Relaxed surfaces of MgGa2Se4 (Pnnm)

Miller indices refer to the conventional cell with roughly a = 6.3 Å, b = 14.2 Å, c = 3.9 Å. A slab's termination, or an adsorbate's site, needn't be the most stable one. Unless it was free, the lattice is the bulk crystal's, which may come from another functional.

A (010) slab (4 Ga, 2 Mg and 8 Se atoms), relaxed in r2SCAN+rVV10:
14
Lattice="3.8909 0 0 0 6.3266 0 0 0 26.342" pbc="T T F"
Se 1.945 4.631 7.172
Ga 0 5.548 8.231
Se 0 1.612 8.657
Mg 1.945 3.166 9.595
Se 0 4.714 10.562
Ga 0 0.767 10.994
Se 1.945 1.703 12.042
Se 0 4.867 14.3
Ga 1.945 3.931 15.348
Se 1.945 1.551 15.78
Mg 0 0.003 16.747
Se 1.945 4.776 17.685
Ga 1.945 2.385 18.111
Se 0 1.468 19.17
